Relaxed surfaces of TcMo2 (P42/mmc)

Miller indices refer to the conventional cell with roughly a = 5.0 Å, c = 14.9 Å. A slab's termination, or an adsorbate's site, needn't be the most stable one. Unless it was free, the lattice is the bulk crystal's, which may come from another functional.

A (100) slab (48 Mo and 24 Tc atoms), relaxed in r2SCAN+rVV10 with the first 24 atoms held:
72
Lattice="4.9532 0 0 0 14.8853 0 0 0 28.1992" pbc="T T F"
Mo 2.477 2.483 12.243
Mo 2.477 7.443 12.244
Mo 2.477 12.403 12.243
Mo 1.241 0 13.479
Mo 3.712 0 13.479
Tc 0 2.479 13.479
Mo 1.24 4.96 13.479
Mo 3.713 4.96 13.479
Tc 0 7.443 13.479
Mo 1.24 9.925 13.479
Mo 3.713 9.925 13.479
Tc 0 12.406 13.479
Mo 2.477 2.483 14.715
Mo 2.477 7.443 14.715
Mo 2.477 12.403 14.715
Tc 2.477 0 15.956
Mo 0 1.251 15.956
Tc 0 3.721 15.956
Tc 2.477 4.963 15.956
Mo 0 6.191 15.956
Mo 0 8.694 15.956
Tc 2.477 9.922 15.956
Tc 0 11.164 15.956
Mo 0 13.634 15.956
Mo 2.477 2.482 7.426
Mo 2.477 7.443 7.413
Mo 2.477 12.403 7.426
Tc 0 7.443 8.447
Tc 0 2.468 8.464
Tc 0 12.417 8.464
Mo 1.236 0 8.551
Mo 3.717 0 8.551
Mo 1.231 4.961 8.591
Mo 3.722 4.961 8.591
Mo 1.231 9.924 8.591
Mo 3.722 9.924 8.591
Mo 2.477 2.491 9.738
Mo 2.477 7.443 9.733
Mo 2.477 12.394 9.738
Tc 2.477 0 11.018
Mo 0 1.256 10.966
Tc 0 3.724 11.013
Tc 2.477 4.972 11.036
Mo 0 6.2 10.982
Mo 0 8.685 10.982
Tc 2.477 9.913 11.036
Tc 0 11.161 11.013
Mo 0 13.63 10.966
Mo 2.477 2.503 17.256
Mo 2.477 7.443 17.26
Mo 2.477 12.382 17.256
Mo 1.243 0 18.413
Mo 3.71 0 18.413
Tc 0 2.46 18.382
Mo 1.243 4.964 18.405
Mo 3.71 4.964 18.405
Tc 0 7.443 18.421
Mo 1.243 9.921 18.405
Mo 3.71 9.921 18.405
Tc 0 12.426 18.382
Mo 2.477 2.405 19.858
Mo 2.477 7.443 19.875
Mo 2.477 12.48 19.858
Tc 0 3.709 20.595
Tc 0 11.176 20.595
Mo 0 1.272 20.731
Tc 2.477 4.96 20.743
Mo 0 6.222 20.75
Mo 0 8.664 20.75
Tc 2.477 9.926 20.743
Mo 0 13.614 20.731
Tc 2.477 0 20.854

A (100) slab (48 Mo and 24 Tc atoms), relaxed in r2SCAN+rVV10 with the first 27 atoms held:
72
Lattice="4.9532 0 0 0 14.8853 0 0 0 29.4406" pbc="T T F"
Mo 2.477 2.483 12.244
Mo 2.477 7.443 12.243
Mo 2.477 12.403 12.244
Tc 2.477 0 13.485
Mo 0 1.251 13.485
Tc 0 3.721 13.485
Tc 2.477 4.963 13.485
Mo 0 6.191 13.485
Mo 0 8.694 13.485
Tc 2.477 9.922 13.485
Tc 0 11.164 13.485
Mo 0 13.634 13.485
Mo 2.477 2.483 14.725
Mo 2.477 7.443 14.726
Mo 2.477 12.403 14.725
Mo 1.241 0 15.961
Mo 3.712 0 15.961
Tc 0 2.479 15.961
Mo 1.24 4.96 15.961
Mo 3.713 4.96 15.961
Tc 0 7.443 15.961
Mo 1.24 9.925 15.961
Mo 3.713 9.925 15.961
Tc 0 12.406 15.961
Mo 2.477 2.483 17.197
Mo 2.477 7.443 17.196
Mo 2.477 12.403 17.197
Mo 2.477 7.443 7.427
Tc 2.477 4.977 8.589
Mo 0 6.235 8.582
Mo 0 8.65 8.582
Tc 2.477 9.908 8.589
Tc 2.477 0 8.691
Mo 0 1.28 8.722
Mo 0 13.605 8.722
Tc 0 3.749 8.801
Tc 0 11.136 8.801
Mo 2.477 2.462 9.583
Mo 2.477 12.423 9.583
Mo 2.477 7.443 9.738
Mo 1.245 0 11.039
Mo 3.708 0 11.039
Tc 0 2.458 11.042
Mo 1.24 4.963 11.025
Mo 3.713 4.963 11.025
Tc 0 7.443 11.031
Mo 1.24 9.922 11.025
Mo 3.713 9.922 11.025
Tc 0 12.428 11.042
Tc 2.477 0 18.411
Tc 0 3.722 18.399
Tc 2.477 4.987 18.406
Mo 0 6.199 18.435
Mo 0 8.687 18.435
Tc 2.477 9.899 18.406
Tc 0 11.164 18.399
Mo 0 1.251 18.466
Mo 0 13.634 18.466
Mo 2.477 2.462 19.698
Mo 2.477 12.424 19.698
Mo 2.477 7.443 19.85
Mo 1.243 4.876 20.755
Mo 3.711 4.876 20.755
Tc 0 7.443 20.763
Mo 1.243 10.01 20.755
Mo 3.711 10.01 20.755
Mo 1.231 0 20.89
Mo 3.722 0 20.89
Tc 0 2.446 20.975
Tc 0 12.439 20.975
Mo 2.477 2.414 22.02
Mo 2.477 12.472 22.02

A (001) slab (16 Mo and 8 Tc atoms), relaxed in r2SCAN+rVV10 with the first 8 atoms held:
24
Lattice="4.9532 0 0 0 4.9532 0 0 0 28.2266" pbc="T T F"
Mo 0 0 12.263
Mo 2.477 1.24 13.494
Tc 0 2.477 13.491
Mo 2.477 3.713 13.494
Tc 0 0 14.733
Tc 2.477 0 15.975
Mo 1.24 2.477 15.971
Mo 3.713 2.477 15.971
Tc 0 0 7.459
Tc 0 2.477 8.482
Mo 2.477 1.262 8.555
Mo 2.477 3.691 8.555
Mo 0 0 9.736
Tc 2.477 0 11.006
Mo 1.237 2.477 10.998
Mo 3.716 2.477 10.998
Mo 0 0 17.266
Mo 2.477 1.235 18.426
Tc 0 2.477 18.428
Mo 2.477 3.718 18.426
Mo 0 0 19.881
Tc 2.477 0 20.798
Mo 1.225 2.477 20.753
Mo 3.728 2.477 20.753

A (101) slab (48 Mo and 24 Tc atoms), relaxed in r2SCAN+rVV10 with the first 28 atoms held:
72
Lattice="4.9532 0 0 0 15.6878 0 0 0 28.2908" pbc="T T F"
Mo 2.477 9.813 11.599
Mo 0 13.747 11.601
Mo 1.24 7.072 11.99
Mo 3.713 7.072 11.99
Tc 0 0.403 12.381
Mo 2.477 4.326 12.378
Tc 2.477 1.582 12.773
Tc 0 9.426 12.773
Mo 0 2.747 13.161
Mo 2.477 14.524 13.167
Mo 1.241 11.778 13.556
Mo 3.712 11.778 13.556
Mo 2.477 9.032 13.945
Mo 0 5.122 13.951
Tc 2.477 6.287 14.339
Tc 0 14.13 14.339
Mo 2.477 3.542 14.734
Tc 0 7.465 14.731
Mo 1.24 0.796 15.122
Mo 3.713 0.796 15.122
Mo 0 9.809 15.511
Mo 2.477 13.743 15.513
Tc 0 3.152 15.906
Tc 2.477 10.996 15.906
Mo 2.477 8.249 16.299
Mo 0 12.183 16.301
Mo 1.24 5.508 16.69
Mo 3.713 5.508 16.69
Mo 1.243 8.506 7.553
Mo 3.711 8.506 7.553
Mo 2.477 5.797 7.705
Tc 0 1.88 8.042
Tc 2.477 3.201 8.09
Tc 0 10.901 8.294
Mo 0 4.241 8.448
Mo 2.477 0.42 8.483
Mo 1.254 13.331 8.968
Mo 3.7 13.331 8.968
Mo 2.477 10.63 9.107
Mo 0 6.579 9.207
Tc 0 15.616 9.559
Tc 2.477 7.866 9.682
Mo 2.477 5.123 9.989
Tc 0 8.935 10.107
Mo 1.244 2.368 10.44
Mo 3.709 2.368 10.44
Mo 0 11.348 10.813
Mo 2.477 15.379 10.789
Tc 0 4.706 11.211
Tc 2.477 12.569 11.207
Tc 0 14.534 17.039
Mo 2.477 2.759 17.152
Tc 2.477 0.021 17.467
Tc 0 7.867 17.477
Mo 0 1.216 17.859
Mo 2.477 12.881 17.881
Mo 1.231 10.213 18.241
Mo 3.722 10.213 18.241
Mo 0 3.637 18.71
Mo 2.477 7.461 18.669
Tc 2.477 4.712 19.128
Tc 0 12.606 19.168
Tc 0 5.969 19.346
Mo 2.477 2.039 19.486
Mo 1.252 14.917 19.64
Mo 3.702 14.917 19.64
Mo 0 8.263 20.195
Mo 2.477 12.211 20.202
Tc 0 1.598 20.352
Tc 2.477 9.52 20.53
Mo 0 10.646 20.785
Mo 2.477 6.965 20.927

A (102) slab (48 Mo and 24 Tc atoms), relaxed in r2SCAN+rVV10 with the first 26 atoms held:
72
Lattice="4.9532 0 0 0 17.8805 0 0 0 26.6104" pbc="T T F"
Tc 2.477 16.524 11.073
Mo 2.477 1.395 11.414
Mo 1.24 4.146 11.761
Mo 3.713 4.146 11.761
Mo 0 8.606 11.754
Tc 0 13.084 11.759
Mo 0 17.546 11.754
Mo 2.477 6.894 12.104
Tc 2.477 9.648 12.447
Mo 2.477 12.402 12.79
Mo 0 1.749 13.14
Tc 0 6.211 13.135
Mo 0 10.689 13.14
Mo 1.24 15.149 13.133
Mo 3.713 15.149 13.133
Mo 2.477 0.02 13.48
Tc 2.477 2.771 13.821
Mo 2.477 5.524 14.162
Tc 0 3.805 14.509
Mo 1.241 8.275 14.509
Mo 3.712 8.275 14.509
Tc 0 12.746 14.509
Tc 0 17.216 14.509
Mo 2.477 11.027 14.855
Tc 2.477 13.78 15.197
Mo 2.477 16.531 15.537
Mo 2.477 4.525 7.553
Mo 0 11.257 7.782
Mo 1.206 6.986 7.854
Mo 3.747 6.986 7.854
Tc 0 15.728 7.86
Mo 0 2.165 8
Mo 2.477 9.726 8.033
Tc 2.477 12.407 8.34
Mo 2.477 15.075 8.602
Mo 0 4.462 8.857
Tc 0 9.022 8.924
Mo 0 13.385 8.957
Mo 1.267 17.804 9.106
Mo 3.686 17.804 9.106
Mo 2.477 2.673 9.154
Tc 2.477 5.495 9.781
Mo 2.477 8.33 10.061
Tc 0 2.095 10.428
Tc 0 6.525 10.388
Mo 1.237 11.043 10.411
Mo 3.716 11.043 10.411
Tc 0 15.463 10.404
Mo 2.477 13.788 10.698
Mo 1.242 1.387 15.857
Mo 3.712 1.387 15.857
Mo 0 5.903 15.873
Tc 0 10.324 15.865
Mo 0 14.823 15.888
Mo 2.477 4.078 16.217
Tc 2.477 6.9 16.519
Mo 2.477 9.634 16.983
Mo 1.235 12.44 17.198
Mo 3.718 12.44 17.198
Tc 0 3.474 17.324
Mo 0 16.903 17.32
Mo 0 7.956 17.474
Mo 2.477 15.152 17.643
Tc 2.477 17.797 17.877
Mo 2.477 2.711 18.247
Tc 0 1.222 18.317
Tc 0 10.244 18.419
Tc 0 14.492 18.412
Mo 1.222 5.463 18.477
Mo 3.731 5.463 18.477
Mo 2.477 7.972 18.792
Tc 2.477 10.948 19.026

A (210) slab (80 Mo and 40 Tc atoms), relaxed in r2SCAN+rVV10 with the first 48 atoms held:
120
Lattice="11.0758 0 0 0 14.8853 0 0 0 25.1034" pbc="T T F"
Mo 2.212 0 10.615
Mo 2.213 4.96 10.615
Mo 2.213 9.925 10.615
Tc 6.645 0 11.168
Tc 6.645 4.963 11.168
Tc 6.645 9.922 11.168
Mo 0.003 0 11.72
Mo 0.002 4.96 11.721
Mo 0.002 9.925 11.721
Mo 4.43 1.251 12.275
Mo 1.66 2.483 12.274
Mo 7.2 2.483 12.277
Tc 9.968 2.479 12.275
Tc 4.43 3.721 12.275
Mo 4.43 6.191 12.275
Mo 1.66 7.443 12.273
Mo 7.201 7.443 12.278
Tc 9.968 7.443 12.275
Mo 4.43 8.694 12.275
Tc 4.43 11.164 12.275
Mo 1.66 12.403 12.274
Mo 7.2 12.403 12.277
Tc 9.968 12.406 12.275
Mo 4.43 13.634 12.275
Mo 8.858 0 12.831
Mo 8.859 4.96 12.83
Mo 8.859 9.925 12.83
Tc 2.215 0 13.383
Tc 2.215 4.963 13.383
Tc 2.215 9.922 13.383
Mo 6.648 0 13.935
Mo 6.647 4.96 13.936
Mo 6.647 9.925 13.936
Mo 0 1.251 14.491
Mo 2.77 2.483 14.493
Tc 5.538 2.479 14.491
Mo 8.306 2.483 14.489
Tc 0 3.721 14.491
Mo 0 6.191 14.491
Mo 2.77 7.443 14.493
Tc 5.538 7.443 14.491
Mo 8.305 7.443 14.488
Mo 0 8.694 14.491
Tc 0 11.164 14.491
Mo 2.77 12.403 14.493
Tc 5.538 12.406 14.491
Mo 8.306 12.403 14.489
Mo 0 13.634 14.491
Mo 8.958 0 7.471
Mo 8.968 4.955 7.515
Mo 8.968 9.93 7.515
Mo 10.48 7.443 7.845
Mo 5.116 2.48 7.865
Tc 7.765 2.468 7.867
Mo 10.402 2.479 7.905
Mo 5.079 7.443 7.866
Tc 7.767 7.443 7.9
Mo 5.116 12.405 7.865
Tc 7.765 12.417 7.867
Mo 10.402 12.407 7.905
Mo 2.215 1.24 8.007
Mo 2.252 6.194 8.006
Mo 2.252 8.691 8.006
Mo 2.215 13.645 8.007
Tc 2.141 3.721 8.138
Tc 2.141 11.164 8.138
Mo 6.718 0 8.405
Mo 6.714 4.954 8.431
Mo 6.714 9.931 8.431
Tc 0.04 0 8.812
Tc 0.005 4.99 8.816
Tc 0.005 9.895 8.816
Mo 4.457 0 9.406
Mo 4.466 4.97 9.419
Mo 4.466 9.915 9.419
Mo 6.045 2.483 10.026
Mo 0.486 7.443 10.046
Mo 6.041 7.443 10.027
Mo 6.045 12.402 10.026
Mo 8.852 1.251 10.074
Mo 0.494 2.477 10.065
Tc 3.336 2.465 10.068
Tc 8.863 3.727 10.088
Mo 8.859 6.199 10.086
Tc 3.311 7.443 10.075
Mo 8.859 8.686 10.086
Tc 8.863 11.158 10.088
Mo 0.494 12.408 10.065
Tc 3.336 12.42 10.068
Mo 8.852 13.634 10.074
Mo 4.4 0 15.057
Mo 4.395 4.965 15.051
Mo 4.395 9.921 15.051
Tc 8.794 0 15.722
Tc 8.806 4.969 15.727
Tc 8.806 9.916 15.727
Mo 2.135 0 16.206
Mo 2.144 4.967 16.198
Mo 2.144 9.918 16.198
Tc 6.641 3.702 16.49
Tc 6.641 11.184 16.49
Mo 6.622 1.277 16.587
Mo 9.481 2.465 16.637
Mo 6.623 6.223 16.585
Mo 6.623 8.662 16.585
Mo 9.481 12.42 16.637
Mo 6.622 13.608 16.587
Tc 1.172 2.464 16.687
Mo 3.835 2.46 16.743
Tc 1.144 7.443 16.683
Mo 9.453 7.443 16.659
Tc 1.172 12.421 16.687
Mo 3.835 12.426 16.743
Mo 3.831 7.443 16.755
Mo 10.916 4.914 17.028
Mo 10.916 9.971 17.028
Mo 10.937 0 17.076
Tc 4.378 0 17.589
Tc 4.398 4.966 17.551
Tc 4.398 9.919 17.551

A (201) slab (80 Mo and 40 Tc atoms), relaxed in r2SCAN+rVV10 with the first 43 atoms held:
120
Lattice="4.9532 0 0 0 30.1799 0 0 0 27.6058" pbc="T T F"
Mo 0 15.105 11.565
Tc 0 1.226 11.767
Tc 0 17.541 11.971
Mo 1.24 3.673 12.174
Mo 3.713 3.673 12.174
Mo 2.477 11.218 12.176
Tc 2.477 18.767 12.174
Mo 2.477 26.309 12.172
Mo 0 19.978 12.376
Tc 0 6.122 12.581
Mo 0 22.447 12.787
Mo 2.477 1.027 12.987
Mo 1.24 8.571 12.989
Mo 3.713 8.571 12.989
Mo 2.477 16.116 12.991
Tc 2.477 23.658 12.988
Tc 0 24.883 13.192
Tc 0 11.018 13.396
Mo 0 27.32 13.598
Mo 2.477 5.92 13.8
Mo 1.241 13.464 13.803
Mo 3.712 13.464 13.803
Mo 2.477 21.009 13.806
Tc 2.477 28.554 13.803
Mo 0 29.788 14.008
Tc 0 15.91 14.21
Tc 0 2.045 14.414
Tc 2.477 3.27 14.618
Mo 2.477 10.812 14.615
Mo 1.24 18.357 14.617
Mo 3.713 18.357 14.617
Mo 2.477 25.901 14.619
Mo 0 4.481 14.819
Tc 0 20.806 15.024
Mo 0 6.95 15.23
Mo 2.477 0.62 15.434
Tc 2.477 8.162 15.431
Mo 2.477 15.71 15.43
Mo 1.24 23.255 15.432
Mo 3.713 23.255 15.432
Tc 0 9.387 15.635
Tc 0 25.702 15.839
Mo 0 11.823 16.041
Mo 2.477 12.067 7.428
Tc 0 7.002 7.937
Mo 0 23.259 8.125
Mo 2.477 16.873 8.223
Mo 1.247 9.482 8.295
Mo 3.706 9.482 8.295
Tc 2.477 24.282 8.292
Tc 0 11.891 8.449
Tc 0 25.664 8.622
Mo 2.477 6.787 8.862
Mo 2.477 21.797 8.941
Mo 0 28.069 8.855
Mo 1.231 14.29 8.952
Mo 3.722 14.29 8.952
Tc 2.477 29.364 9.067
Mo 0 0.374 9.302
Tc 0 16.726 9.266
Mo 2.477 26.751 9.539
Tc 2.477 4.136 9.737
Mo 2.477 11.665 9.714
Tc 0 2.822 9.782
Mo 1.239 19.132 9.782
Mo 3.715 19.132 9.782
Mo 0 5.277 9.865
Tc 0 21.556 10.007
Mo 2.477 1.448 10.337
Mo 0 7.753 10.352
Mo 2.477 16.53 10.512
Tc 2.477 8.967 10.59
Mo 1.24 24.05 10.603
Mo 3.714 24.05 10.603
Tc 0 10.206 10.799
Tc 0 26.535 11.006
Mo 0 12.647 11.138
Mo 2.477 6.302 11.306
Mo 2.477 21.433 11.337
Tc 2.477 13.875 11.378
Mo 1.246 28.95 11.384
Mo 3.708 28.95 11.384
Tc 2.477 13.047 16.221
Mo 1.247 28.152 16.223
Mo 3.707 28.152 16.223
Mo 2.477 5.488 16.27
Mo 2.477 20.611 16.298
Mo 0 14.304 16.478
Tc 0 0.391 16.597
Tc 0 16.755 16.826
Mo 1.241 2.874 17.003
Mo 3.712 2.874 17.003
Tc 2.477 17.961 16.966
Mo 2.477 10.389 17.092
Mo 2.477 25.469 17.28
Mo 0 19.243 17.408
Tc 0 5.354 17.601
Mo 0 21.667 17.641
Mo 1.24 7.779 17.821
Mo 3.714 7.779 17.821
Tc 2.477 22.782 17.833
Tc 0 24.102 17.831
Mo 2.477 15.254 17.898
Mo 2.477 0.165 18.061
Tc 0 10.171 18.333
Mo 0 26.537 18.3
Tc 2.477 27.754 18.547
Mo 1.23 12.608 18.645
Mo 3.723 12.608 18.645
Mo 2.477 19.939 18.631
Mo 2.477 5.122 18.66
Mo 0 29.031 18.748
Tc 0 1.275 18.966
Tc 0 14.979 19.17
Tc 2.477 2.637 19.304
Mo 1.21 17.357 19.289
Mo 3.744 17.357 19.289
Mo 2.477 10.035 19.378
Mo 0 3.683 19.501
Mo 2.477 14.738 20.175

A (203) slab (80 Mo and 40 Tc atoms), relaxed in r2SCAN+rVV10 with the first 33 atoms held:
120
Lattice="4.9532 0 0 0 33.2731 0 0 0 25.661" pbc="T T F"
Mo 0 3.327 11.164
Mo 0 14.438 11.173
Tc 0 25.519 11.169
Tc 0 9.994 11.723
Tc 0 21.084 11.723
Tc 0 32.173 11.722
Mo 0 5.567 12.281
Tc 0 16.648 12.277
Mo 0 27.729 12.272
Mo 1.24 1.12 12.83
Mo 3.713 1.12 12.83
Mo 2.477 3.893 12.833
Tc 2.477 6.665 12.83
Mo 2.477 9.439 12.828
Mo 1.241 12.212 12.831
Mo 3.712 12.212 12.831
Mo 2.477 14.986 12.833
Tc 2.477 17.759 12.831
Mo 2.477 20.532 12.828
Mo 1.24 23.305 12.831
Mo 3.713 23.305 12.831
Mo 2.477 26.074 12.832
Tc 2.477 28.849 12.831
Mo 2.477 31.624 12.829
Tc 0 7.777 13.384
Mo 0 18.858 13.38
Mo 0 29.969 13.389
Tc 0 3.341 13.938
Tc 0 14.431 13.938
Tc 0 25.525 13.939
Mo 0 9.987 14.488
Mo 0 21.097 14.497
Tc 0 32.179 14.492
Tc 0 1.007 7.513
Mo 0 29.841 8.04
Mo 0 7.686 8.097
Tc 0 18.756 8.171
Mo 2.477 0.51 8.338
Mo 2.477 6.11 8.418
Mo 2.477 11.542 8.441
Mo 2.477 17.3 8.433
Tc 2.477 20.034 8.409
Mo 2.477 22.684 8.417
Mo 2.477 28.328 8.442
Tc 2.477 31.082 8.416
Mo 1.255 3.278 8.547
Mo 3.698 3.278 8.547
Tc 2.477 8.813 8.464
Mo 1.238 14.436 8.566
Mo 3.715 14.436 8.566
Mo 1.226 25.487 8.604
Mo 3.728 25.487 8.604
Mo 0 32.132 8.904
Tc 0 9.933 9.007
Mo 0 21.022 8.961
Tc 0 5.505 9.371
Tc 0 16.595 9.402
Tc 0 27.721 9.37
Mo 0 12.189 9.97
Mo 0 23.271 10.002
Tc 0 1.091 10.088
Tc 2.477 2.227 10.594
Mo 2.477 5.063 10.612
Mo 1.238 7.767 10.639
Mo 3.715 7.767 10.639
Mo 2.477 10.592 10.578
Tc 2.477 13.335 10.623
Mo 2.477 16.15 10.619
Mo 1.248 18.869 10.637
Mo 3.705 18.869 10.637
Mo 2.477 21.677 10.568
Tc 2.477 24.419 10.645
Mo 2.477 27.242 10.606
Mo 1.238 29.964 10.628
Mo 3.715 29.964 10.628
Mo 2.477 32.737 10.583
Tc 2.477 0.016 15.041
Mo 1.245 5.553 15.035
Mo 3.708 5.553 15.035
Mo 2.477 8.279 15.044
Tc 2.477 11.092 15.035
Mo 1.238 16.659 15.022
Mo 3.715 16.659 15.022
Mo 2.477 19.365 15.037
Mo 1.239 27.728 15.034
Mo 3.714 27.728 15.034
Mo 2.477 30.451 15.048
Mo 2.477 2.787 15.104
Mo 2.477 13.831 15.083
Tc 2.477 22.196 15.075
Mo 2.477 24.954 15.088
Mo 0 1.148 15.6
Tc 0 23.328 15.567
Mo 0 12.24 15.691
Tc 0 7.85 16.254
Tc 0 18.914 16.288
Tc 0 29.969 16.272
Tc 0 14.5 16.654
Mo 0 3.384 16.781
Mo 0 25.564 16.755
Mo 1.238 10.014 17.099
Mo 3.715 10.014 17.099
Mo 1.256 21.137 17.113
Mo 3.697 21.137 17.113
Mo 1.252 32.204 17.092
Mo 3.701 32.204 17.092
Mo 2.477 7.165 17.213
Mo 2.477 12.895 17.224
Tc 2.477 15.62 17.205
Mo 2.477 18.3 17.248
Mo 2.477 29.4 17.216
Mo 2.477 1.682 17.334
Tc 2.477 4.335 17.255
Mo 2.477 23.913 17.323
Tc 2.477 26.627 17.25
Tc 0 5.699 17.472
Mo 0 16.745 17.575
Mo 0 27.841 17.622
Tc 0 23.413 18.143
Tc 0 1.171 18.154

A (110) slab (48 Mo and 24 Tc atoms), relaxed in r2SCAN+rVV10 with the first 24 atoms held:
72
Lattice="7.0049 0 0 0 14.8853 0 0 0 24.2102" pbc="T T F"
Mo 2.629 0 10.793
Mo 4.377 2.483 10.792
Mo 2.628 4.96 10.792
Mo 4.376 7.443 10.793
Mo 2.628 9.925 10.792
Mo 4.377 12.403 10.792
Mo 0 1.251 11.667
Tc 0 3.721 11.667
Mo 0 6.191 11.667
Mo 0 8.694 11.667
Tc 0 11.164 11.667
Mo 0 13.634 11.667
Mo 4.376 0 12.54
Mo 2.628 2.483 12.541
Mo 4.377 4.96 12.541
Mo 2.629 7.443 12.54
Mo 4.377 9.925 12.541
Mo 2.628 12.403 12.541
Tc 1.751 0 13.418
Tc 5.254 2.479 13.418
Tc 1.751 4.963 13.418
Tc 5.254 7.443 13.418
Tc 1.751 9.922 13.418
Tc 5.254 12.406 13.418
Mo 5.834 0 7.499
Mo 1.171 7.443 7.499
Mo 1.139 2.289 7.563
Mo 5.866 5.153 7.563
Mo 5.866 9.732 7.563
Mo 1.139 12.596 7.563
Mo 3.508 1.257 8.271
Mo 3.497 6.186 8.271
Mo 3.497 8.699 8.271
Mo 3.508 13.629 8.271
Tc 3.502 3.721 8.451
Tc 3.502 11.164 8.451
Mo 0.845 0 8.898
Mo 6.126 2.512 8.89
Mo 0.879 4.931 8.89
Mo 6.16 7.443 8.898
Mo 0.879 9.954 8.89
Mo 6.126 12.374 8.89
Tc 5.296 0 9.942
Tc 1.709 7.443 9.942
Tc 1.685 2.456 9.984
Tc 5.32 4.986 9.984
Tc 5.32 9.899 9.984
Tc 1.685 12.429 9.984
Mo 6.153 0 14.333
Mo 0.843 2.483 14.345
Mo 6.162 4.96 14.345
Mo 0.852 7.443 14.333
Mo 6.162 9.926 14.345
Mo 0.843 12.402 14.345
Mo 3.491 1.247 15.145
Tc 3.502 3.721 15.063
Mo 3.514 6.196 15.145
Mo 3.514 8.69 15.145
Tc 3.502 11.164 15.063
Mo 3.491 13.638 15.145
Mo 5.999 2.458 16.043
Mo 1.006 4.985 16.043
Mo 1.006 9.901 16.043
Mo 5.999 12.427 16.043
Mo 0.986 0 16.093
Mo 6.019 7.443 16.093
Tc 5.439 0 16.708
Tc 1.591 2.453 16.68
Tc 5.414 4.989 16.68
Tc 1.566 7.443 16.708
Tc 5.414 9.896 16.68
Tc 1.591 12.432 16.68

A (103) slab (48 Mo and 24 Tc atoms), relaxed in r2SCAN+rVV10 with the first 24 atoms held:
72
Lattice="4.9532 0 0 0 21.0329 0 0 0 24.2291" pbc="T T F"
Mo 1.24 1.775 10.798
Mo 3.713 1.775 10.798
Mo 1.241 8.785 10.797
Mo 3.712 8.785 10.797
Mo 1.24 15.795 10.795
Mo 3.713 15.795 10.795
Mo 2.477 4.402 11.673
Mo 0 6.149 11.665
Mo 2.477 11.415 11.676
Tc 0 13.168 11.673
Mo 2.477 18.424 11.675
Mo 0 20.187 11.681
Tc 2.477 0.023 12.548
Tc 2.477 7.035 12.549
Tc 0 10.539 12.548
Tc 0 17.552 12.549
Tc 0 3.531 12.551
Tc 2.477 14.047 12.551
Tc 0 0.902 13.426
Mo 2.477 2.655 13.423
Mo 0 7.921 13.434
Mo 2.477 9.669 13.426
Mo 0 14.916 13.418
Mo 2.477 16.679 13.424
Mo 1.238 12.295 7.499
Mo 3.715 12.295 7.499
Mo 1.24 19.259 7.523
Mo 3.713 19.259 7.523
Mo 1.221 5.242 7.555
Mo 3.732 5.242 7.555
Mo 2.477 0.944 8.204
Mo 2.477 7.966 8.237
Mo 0 9.645 8.22
Mo 2.477 14.974 8.205
Mo 0 2.578 8.258
Tc 0 16.58 8.34
Tc 0 0.083 8.91
Tc 0 7.114 8.936
Tc 2.477 10.482 8.942
Tc 0 14.083 8.934
Tc 2.477 17.481 8.943
Tc 2.477 3.44 8.951
Mo 2.477 6.193 9.922
Mo 0 11.376 9.949
Mo 2.477 13.217 9.929
Mo 0 18.401 9.944
Mo 2.477 20.227 9.929
Tc 0 4.361 9.958
Mo 1.235 5.286 14.247
Mo 3.718 5.286 14.247
Mo 1.236 12.311 14.226
Mo 3.717 12.311 14.226
Mo 1.24 19.311 14.239
Mo 3.714 19.311 14.239
Mo 2.477 0.837 15.2
Mo 0 2.723 15.237
Mo 2.477 7.855 15.189
Tc 0 9.756 15.196
Mo 2.477 14.865 15.198
Mo 0 16.768 15.218
Tc 0 0.219 15.946
Tc 2.477 3.348 16.029
Tc 0 7.267 16.005
Tc 2.477 10.361 16.004
Tc 0 14.264 16.023
Tc 2.477 17.349 16.038
Mo 0 11.897 16.644
Tc 0 18.845 16.631
Mo 0 4.9 16.703
Mo 2.477 5.682 16.682
Mo 2.477 12.702 16.685
Mo 2.477 19.728 16.671
